Relaxed surfaces of TiGa5Ru4 (Cmmm)

Miller indices refer to the conventional cell with roughly a = 15.1 Å, b = 4.4 Å, c = 4.4 Å. A slab's termination, or an adsorbate's site, needn't be the most stable one. Unless it was free, the lattice is the bulk crystal's, which may come from another functional.

A (100) slab (10 Ga, 8 Ru and 2 Ti atoms), relaxed in RPBE:
20
Lattice="4.4656 0 0 0 4.4652 0 0 0 27.773" pbc="T T F"
Ga 2.233 0 7.431
Ga 0 2.233 7.409
Ru 2.233 2.233 8.645
Ru 0 0 8.656
Ga 0 2.233 10.249
Ti 2.233 0 10.265
Ru 0 0 11.794
Ru 2.233 2.233 11.788
Ga 2.233 0 13.11
Ga 0 2.233 13.108
Ga 0 0 14.663
Ga 2.233 2.233 14.665
Ru 2.233 0 15.979
Ru 0 2.233 15.985
Ti 0 0 17.508
Ga 2.233 2.233 17.524
Ru 2.233 0 19.117
Ru 0 2.233 19.128
Ga 0 0 20.342
Ga 2.233 2.233 20.364

A (100) slab with H added as an adsorbate (20 Ga, 1 H, 16 Ru and 4 Ti atoms), relaxed in RPBE with the first 20 atoms held:
41
Lattice="4.4656 4.4652 0 -4.4656 4.4652 0 0 0 27.773" pbc="T T F"
Ga 0 2.233 6.159
Ga -2.233 4.465 6.181
Ga 2.233 4.465 6.181
Ga 0 6.698 6.159
Ru 0 0 7.406
Ru -2.233 2.233 7.395
Ru 2.233 2.233 7.395
Ru 0 4.465 7.406
Ga 0 2.233 8.999
Ti -2.233 4.465 9.015
Ti 2.233 4.465 9.015
Ga 0 6.698 8.999
Ru 0 0 10.544
Ru -2.233 2.233 10.538
Ru 2.233 2.233 10.538
Ru 0 4.465 10.544
Ga 0 2.233 11.858
Ga -2.233 4.465 11.86
Ga 2.233 4.465 11.86
Ga 0 6.698 11.858
Ga 0 0 13.408
Ga -2.233 2.233 13.408
Ga 2.233 2.233 13.42
Ga 0 4.465 13.408
Ru -0.003 2.233 14.718
Ru -2.233 4.461 14.712
Ru 2.233 4.469 14.712
Ru 0.003 6.698 14.718
Ti 0 0 16.257
Ga -2.233 2.233 16.273
Ga 2.233 2.233 16.315
Ti 0 4.465 16.257
Ru 2.233 4.443 17.85
Ru -2.233 4.488 17.85
Ru 0.023 2.233 17.859
Ru -0.023 6.698 17.859
Ga -2.233 2.233 19.043
Ga 0 0 19.072
Ga 0 4.465 19.072
Ga 2.233 2.233 19.396
H 2.233 2.233 20.978

A (100) slab with H added as an adsorbate (20 Ga, 1 H, 16 Ru and 4 Ti atoms), relaxed in RPBE with the first 20 atoms held:
41
Lattice="4.4656 4.4652 0 -4.4656 4.4652 0 0 0 27.773" pbc="T T F"
Ga 0 2.233 6.159
Ga -2.233 4.465 6.181
Ga 2.233 4.465 6.181
Ga 0 6.698 6.159
Ru 0 0 7.406
Ru -2.233 2.233 7.395
Ru 2.233 2.233 7.395
Ru 0 4.465 7.406
Ga 0 2.233 8.999
Ti -2.233 4.465 9.015
Ti 2.233 4.465 9.015
Ga 0 6.698 8.999
Ru 0 0 10.544
Ru -2.233 2.233 10.538
Ru 2.233 2.233 10.538
Ru 0 4.465 10.544
Ga 0 2.233 11.858
Ga -2.233 4.465 11.86
Ga 2.233 4.465 11.86
Ga 0 6.698 11.858
Ga 0 0 13.403
Ga 0 4.465 13.403
Ga -2.232 6.698 13.408
Ga 2.232 6.698 13.408
Ru -2.233 4.465 14.735
Ru 2.233 4.465 14.735
Ru 0 6.698 14.722
Ru 0 2.233 14.756
Ti 0 0.005 16.244
Ti 0 4.46 16.244
Ga -2.196 2.233 16.269
Ga 2.196 2.233 16.269
Ru 0 6.698 17.736
Ru -2.233 4.465 17.894
Ru 2.233 4.465 17.894
Ru 0 2.233 18.046
Ga 0 4.564 19.088
Ga -2.134 6.698 19.103
Ga 2.134 6.698 19.103
Ga 0 8.832 19.088
H 0 2.233 19.699

A (100) slab with CO added as an adsorbate (1 C, 20 Ga, 1 O, 16 Ru and 4 Ti atoms), relaxed in RPBE with the first 20 atoms held:
42
Lattice="4.4656 4.4652 0 -4.4656 4.4652 0 0 0 27.773" pbc="T T F"
Ga 0 2.233 6.159
Ga -2.233 4.465 6.181
Ga 2.233 4.465 6.181
Ga 0 6.698 6.159
Ru 0 0 7.406
Ru -2.233 2.233 7.395
Ru 2.233 2.233 7.395
Ru 0 4.465 7.406
Ga 0 2.233 8.999
Ti -2.233 4.465 9.015
Ti 2.233 4.465 9.015
Ga 0 6.698 8.999
Ru 0 0 10.544
Ru -2.233 2.233 10.538
Ru 2.233 2.233 10.538
Ru 0 4.465 10.544
Ga 0 2.233 11.858
Ga -2.233 4.465 11.86
Ga 2.233 4.465 11.86
Ga 0 6.698 11.858
Ga 0 4.482 13.416
Ga -2.219 6.698 13.425
Ga 2.219 6.698 13.425
Ga 0 8.914 13.416
Ru 0 2.233 14.717
Ru -2.233 4.466 14.753
Ru 2.233 4.466 14.753
Ru 0 6.698 14.771
Ti 0 0.057 16.267
Ga -2.16 2.233 16.311
Ga 2.16 2.233 16.311
Ti 0 4.409 16.267
Ru 0 6.698 17.774
Ru -2.233 4.466 17.872
Ru 2.233 4.466 17.872
Ga 0 4.655 19.165
Ga -2.041 6.698 19.17
Ga 2.041 6.698 19.17
Ga 0 8.742 19.165
Ru 0 2.233 19.264
C 0 2.234 21.108
O 0 2.235 22.279

A (100) slab with CO added as an adsorbate (1 C, 20 Ga, 1 O, 16 Ru and 4 Ti atoms), relaxed in RPBE with the first 20 atoms held:
42
Lattice="4.4656 4.4652 0 -4.4656 4.4652 0 0 0 27.773" pbc="T T F"
Ga 0 2.233 6.159
Ga -2.233 4.465 6.181
Ga 2.233 4.465 6.181
Ga 0 6.698 6.159
Ru 0 0 7.406
Ru -2.233 2.233 7.395
Ru 2.233 2.233 7.395
Ru 0 4.465 7.406
Ga 0 2.233 8.999
Ti -2.233 4.465 9.015
Ti 2.233 4.465 9.015
Ga 0 6.698 8.999
Ru 0 0 10.544
Ru -2.233 2.233 10.538
Ru 2.233 2.233 10.538
Ru 0 4.465 10.544
Ga 0 2.233 11.858
Ga -2.233 4.465 11.86
Ga 2.233 4.465 11.86
Ga 0 6.698 11.858
Ga 0 0 13.41
Ga -2.233 2.232 13.417
Ga 2.233 2.232 13.413
Ga 0 4.465 13.41
Ru 0.002 2.232 14.734
Ru -2.232 4.467 14.728
Ru 2.233 4.463 14.728
Ru -0.001 6.697 14.734
Ga -2.233 2.232 16.28
Ti -4.465 4.464 16.254
Ti 0 4.465 16.254
Ga -2.232 6.697 16.279
Ru -0.019 2.232 17.877
Ru -2.232 4.444 17.867
Ru 2.233 4.485 17.866
Ru 0.02 6.697 17.877
Ga 0 0 19.084
Ga 0.001 4.465 19.084
Ga -2.232 6.697 19.086
Ga -2.232 2.232 19.201
C 2.236 6.691 21.304
O 2.24 6.686 22.457

A (100) slab with CO added as an adsorbate (1 C, 20 Ga, 1 O, 16 Ru and 4 Ti atoms), relaxed in RPBE with the first 20 atoms held:
42
Lattice="4.4656 4.4652 0 -4.4656 4.4652 0 0 0 27.773" pbc="T T F"
Ga 0 2.233 6.159
Ga -2.233 4.465 6.181
Ga 2.233 4.465 6.181
Ga 0 6.698 6.159
Ru 0 0 7.406
Ru -2.233 2.233 7.395
Ru 2.233 2.233 7.395
Ru 0 4.465 7.406
Ga 0 2.233 8.999
Ti -2.233 4.465 9.015
Ti 2.233 4.465 9.015
Ga 0 6.698 8.999
Ru 0 0 10.544
Ru -2.233 2.233 10.538
Ru 2.233 2.233 10.538
Ru 0 4.465 10.544
Ga 0 2.233 11.858
Ga -2.233 4.465 11.86
Ga 2.233 4.465 11.86
Ga 0 6.698 11.858
Ga 0 0 13.411
Ga -2.233 2.233 13.414
Ga 2.233 2.233 13.414
Ga 0 4.465 13.411
Ru 0 2.233 14.733
Ru -2.233 4.465 14.727
Ru 2.233 4.465 14.727
Ru 0 6.698 14.733
Ti 0 0 16.258
Ga -2.233 2.233 16.275
Ga 2.233 2.233 16.275
Ti 0 4.465 16.258
Ru 0 2.233 17.876
Ru -2.233 4.466 17.864
Ru 2.233 4.466 17.863
Ru 0 6.698 17.876
Ga 0 0 19.093
Ga -2.233 2.233 19.113
Ga 2.233 2.234 19.111
Ga 0 4.465 19.093
O -2.205 5.876 23.583
C -2.204 4.74 23.676

A (100) slab (20 Ga, 16 Ru and 4 Ti atoms), relaxed in RPBE with the first 20 atoms held:
40
Lattice="4.4656 4.4652 0 -4.4656 4.4652 0 0 0 27.773" pbc="T T F"
Ga 0 2.233 6.159
Ga -2.233 4.465 6.181
Ga 2.233 4.465 6.181
Ga 0 6.698 6.159
Ru 0 0 7.406
Ru -2.233 2.233 7.395
Ru 2.233 2.233 7.395
Ru 0 4.465 7.406
Ga 0 2.233 8.999
Ti -2.233 4.465 9.015
Ti 2.233 4.465 9.015
Ga 0 6.698 8.999
Ru 0 0 10.544
Ru -2.233 2.233 10.538
Ru 2.233 2.233 10.538
Ru 0 4.465 10.544
Ga 0 2.233 11.858
Ga -2.233 4.465 11.86
Ga 2.233 4.465 11.86
Ga 0 6.698 11.858
Ga 0 0 13.412
Ga -2.233 2.233 13.415
Ga 2.233 2.233 13.415
Ga 0 4.465 13.412
Ru 0 2.233 14.736
Ru -2.233 4.466 14.728
Ru 2.233 4.466 14.728
Ru 0 6.698 14.734
Ti 0 0.001 16.259
Ga -2.233 2.233 16.276
Ga 2.233 2.233 16.276
Ti 0 4.465 16.259
Ru 0 2.233 17.885
Ru -2.233 4.466 17.861
Ru 2.233 4.466 17.861
Ru 0 6.698 17.878
Ga 0 0 19.094
Ga -2.234 2.233 19.113
Ga 2.234 2.233 19.113
Ga 0 4.467 19.094
